Relaxed surfaces of Hf2BiGaPbTi3O16 (P-1)

Miller indices refer to the conventional cell with roughly a = 9.7 Å, b = 11.0 Å, c = 5.1 Å, alpha = 90.0°, beta = 93.7°, gamma = 90.0°. A slab's termination, or an adsorbate's site, needn't be the most stable one. Unless it was free, the lattice is the bulk crystal's, which may come from another functional.

A (22-1) slab (12 Bi, 12 Ga, 24 Hf, 192 O, 12 Pb and 36 Ti atoms), relaxed in r2SCAN+rVV10 with the first 96 atoms held:
288
Lattice="13.5541 0 0 -6.3279 13.0783 0 0 0 32.7034" pbc="T T F"
O 0.926 10.684 13.479
O 3.942 4.094 13.649
O -2.192 10.638 13.704
O 1.105 4.042 13.862
O 7.918 10.783 13.872
O 11.289 3.966 14.024
O 4.987 11.007 13.978
O 8.356 4.46 14.13
O 5.776 6.305 14.073
O -3.982 12.91 14.143
O 2.811 12.92 14.074
O -0.598 6.394 14.209
O 9.747 7.012 14.546
Pb -0.411 9.321 14.457
Ga 4.753 12.874 14.548
O 6.221 0.221 14.605
Ti 2.718 2.681 14.564
Bi 7.766 6.379 14.633
Ti 6.285 9.747 14.618
O 13.017 0.268 14.726
O 3.124 6.558 14.748
Hf -3.947 9.27 14.726
Ti 1.329 12.115 14.75
Hf -2.016 12.49 14.746
O 4.15 1.671 14.988
Hf -0.699 2.528 14.968
Ti 9.51 2.903 14.965
Hf 1.232 5.748 14.988
O 7.715 8.46 14.966
O 10.946 1.719 15.109
Ti 4.554 5.271 15.096
Bi 3.073 8.639 15.081
Ga 6.086 2.144 15.166
O 1.093 8.006 15.168
Ti -5.433 12.337 15.151
Pb -2.304 5.697 15.257
O -2.117 8.624 15.505
O 1.267 2.108 15.571
O 8.028 2.098 15.64
O 5.063 8.713 15.641
O 2.483 10.558 15.584
O 5.852 4.011 15.736
O -0.45 11.052 15.69
O 2.921 4.235 15.842
O -3.82 10.976 15.852
O -0.523 4.38 16.01
O 6.897 10.924 16.065
O 9.914 4.334 16.235
O 4.539 12.624 16.468
O 7.555 6.034 16.638
O 1.421 12.577 16.693
O 4.718 5.982 16.851
O -2.023 12.723 16.861
O 1.348 5.906 17.014
O -4.954 12.947 16.968
O -0.802 1.781 17.064
O 5.959 1.772 17.132
O -1.585 6.4 17.12
O 9.389 8.245 17.062
O 3.015 8.334 17.198
Pb 3.202 11.261 17.447
Ga 1.14 1.735 17.537
O -0.195 8.952 17.535
O 9.834 2.16 17.594
Ti 6.331 4.621 17.553
Bi -2.175 8.319 17.622
Ti -3.656 11.686 17.607
Ti 11.27 0.977 17.739
Hf 7.925 1.351 17.736
O 3.076 2.208 17.715
O 6.737 8.498 17.737
Hf -0.334 11.21 17.715
O 7.763 3.611 17.977
Hf 2.914 4.468 17.957
Ti -0.431 4.842 17.954
Hf 4.845 7.687 17.978
O -2.226 10.4 17.956
Ti 4.508 1.198 18.14
O 1.005 3.659 18.098
Ti 8.167 7.211 18.086
Bi 6.686 10.578 18.071
Ga 9.699 4.084 18.156
Pb 1.309 7.637 18.246
O 4.706 9.946 18.158
O 1.496 10.563 18.495
O -1.913 4.038 18.629
O 4.88 4.048 18.561
O -4.878 10.653 18.63
O 6.096 12.498 18.573
O 9.465 5.951 18.725
O 3.163 12.991 18.679
O 6.534 6.175 18.832
O -0.207 12.916 18.842
O 3.09 6.32 19
O -3.044 12.863 19.054
O -0.027 6.274 19.225
O 7.269 6.876 7.526
O 2.459 0.226 7.674
O 3.889 13.072 7.679
O 3.963 6.459 7.793
O 5.592 2.182 7.93
O 12.088 2.258 7.933
O 1.089 0.392 7.953
O -2.045 7.042 8.012
O 0.901 6.83 8.099
O 1.046 12.874 8.102
O -4.209 8.932 8.197
O 2.473 9.013 8.24
O 2.464 3.138 8.282
O 0.434 4.522 8.403
Pb 5.858 5.519 8.37
O 9.238 2.375 8.547
O 6.223 9.425 8.515
Bi 0.454 2.443 8.576
Ga -2.381 8.794 8.625
O -0.559 9.489 8.576
Ti 7.786 8.212 8.728
Ti 2.806 12.002 8.731
Ti 10.762 1.28 8.848
O 7.249 4.008 8.85
Bi 9.392 4.744 8.787
Hf 2.375 5.437 8.785
Ti -0.906 5.944 8.815
O -2.445 11.391 8.789
Hf 7.308 1.739 8.939
Hf 4.347 8.586 8.947
O 4.213 10.756 8.991
Ti 1.035 8.437 9.101
Hf -0.413 11.655 9.129
Pb 4.017 1.998 9.188
Ti -4.011 12.19 9.272
Ga 6.056 11.214 9.361
O 4.238 4.541 9.486
O 8.715 6.657 9.648
O 7.999 11.223 9.623
O 12.214 0.043 9.689
O -2.027 4.79 9.705
O 5.79 7.156 9.742
O 1.411 11.044 9.734
O 9.391 0.178 10.008
O 5.709 0.45 10.025
O 2.569 7.052 9.972
O -0.328 7.075 10.18
O 2.698 0.672 10.261
O -2.64 8.839 10.498
O 0.301 2.2 10.593
O 11.067 2.06 10.781
O 7.706 8.727 10.764
O 2.131 4.356 10.94
O 4.308 8.82 10.947
O 7.619 1.976 10.955
O 9.326 4.36 10.979
O 1.357 8.953 11.087
O -0.772 10.948 11.086
O 4.729 2.481 11.152
O 5.993 10.946 11.259
Pb 9.502 7.401 11.413
O -3.661 11.418 11.369
Ti 12.615 0.739 11.464
O 6.144 5.045 11.535
Bi 4.148 4.41 11.626
Ga 1.241 10.839 11.623
Hf 6.011 7.288 11.749
Ti 2.631 7.743 11.725
Hf 7.987 10.57 11.734
Hf 11.136 3.781 11.848
O -0.486 4.626 11.773
Ti -2.249 10.183 11.8
O 3.113 11.372 11.836
O -5.741 12.854 11.919
Hf 9.258 0.595 12.019
Ti 5.905 0.963 11.983
O 4.107 6.471 12.015
Ti 0.893 3.334 12.101
Bi -0.583 6.68 12.146
O 1.009 12.841 12.106
Ga 2.479 0.287 12.201
Pb 7.688 3.756 12.192
O -2.576 6.072 12.159
Ti 4.519 10.35 12.233
O 7.84 6.674 12.529
O 11.23 0.185 12.584
O -1.144 8.615 12.619
O 4.403 0.144 12.655
O 2.255 2.119 12.742
O 1.427 6.69 12.711
O -4.03 9.161 12.674
O -0.654 2.289 12.822
O 6.042 8.963 12.934
O 9.429 2.469 12.974
O 3.249 8.975 13.098
O 6.346 2.384 13.23
O 0.88 1.496 19.473
O -2.351 7.983 19.606
O 11.351 1.411 19.729
O 8.411 7.995 19.77
O 7.88 1.591 19.881
O 4.971 1.761 19.962
O 2.823 3.736 20.048
O 4.928 7.796 20.03
O -0.528 10.268 19.992
O 9.55 3.695 20.12
O 2.042 8.343 20.084
O 6.612 10.284 20.174
Pb 13.092 0.124 20.511
Ga 4.747 3.592 20.502
Ti 9.934 6.608 20.47
O 3.474 10.886 20.544
Ti 6.333 0.546 20.603
O -0.111 4.116 20.598
Bi 1.481 10.278 20.557
Ti 1.321 2.917 20.72
Hf 11.522 3.285 20.684
O -3.209 10.486 20.688
O 6.639 4.104 20.784
Hf 9.644 0.098 20.855
O -2.214 5.586 20.867
Ti 3.147 6.775 20.904
O 1.384 12.332 20.93
Hf 6.465 6.388 20.969
Ti -1.732 9.215 20.978
Hf 8.441 9.67 20.954
Ga -0.343 6.118 21.08
Bi -3.25 12.547 21.078
Ti 8.165 3.141 21.239
O -5.246 11.913 21.168
O 4.56 5.54 21.334
Pb 4.951 9.556 21.29
O 8.459 6.011 21.444
O 2.497 1.399 21.551
O 1.67 6.009 21.617
O -0.459 8.005 21.616
O -0.393 1.903 21.749
O 5.126 12.597 21.725
O -3.41 8.137 21.757
O -1.233 12.601 21.763
O 9.713 1.82 21.922
O 6.746 8.231 21.939
O 6.925 1.68 22.111
O 3.539 8.119 22.205
O 4.529 3.208 22.443
O 1.227 9.883 22.523
O 1.517 3.43 22.679
O 11.389 3.702 22.695
O -1.671 9.905 22.731
O 8.566 3.836 23.014
O -0.513 5.914 22.97
O 8.662 9.802 22.961
O 2.925 12.168 22.998
O 6.454 5.735 23.081
O 5.737 10.301 23.055
O -3.339 12.416 23.217
Ga 8.396 5.744 23.342
Ti 4.909 4.768 23.432
Pb 3.209 1.882 23.515
Hf 1.311 5.302 23.574
Ti -0.137 8.52 23.602
O 10.239 6.202 23.712
Hf -0.082 2.141 23.764
Hf -3.449 8.371 23.756
Ti 10.018 2.6 23.856
O 3.343 5.567 23.915
Ti 1.804 11.014 23.888
Hf -1.477 11.521 23.919
Bi 5.06 12.214 23.916
O 7.203 12.95 23.854
Ti -1.907 4.956 23.972
Ti 6.666 8.746 23.976
Bi 6.772 1.436 24.127
O 1.458 7.469 24.128
Ga 3.279 8.163 24.079
O 11.542 1.504 24.157
O 8.23 7.532 24.189
Pb -4.96 11.439 24.334
O 0.464 12.436 24.3
O 4.762 0.742 24.421
O -1.574 7.944 24.463
O 5.107 8.026 24.507
O -0.148 4.084 24.601
O -0.003 10.127 24.605
O 2.943 9.916 24.691
O 8.692 1.621 24.77
O 1.635 1.698 24.773
O 6.137 3.487 24.751
O -3.065 10.499 24.911
O 4.767 3.653 25.029
O 10.563 3.885 25.025
O 7.184 10.081 25.177
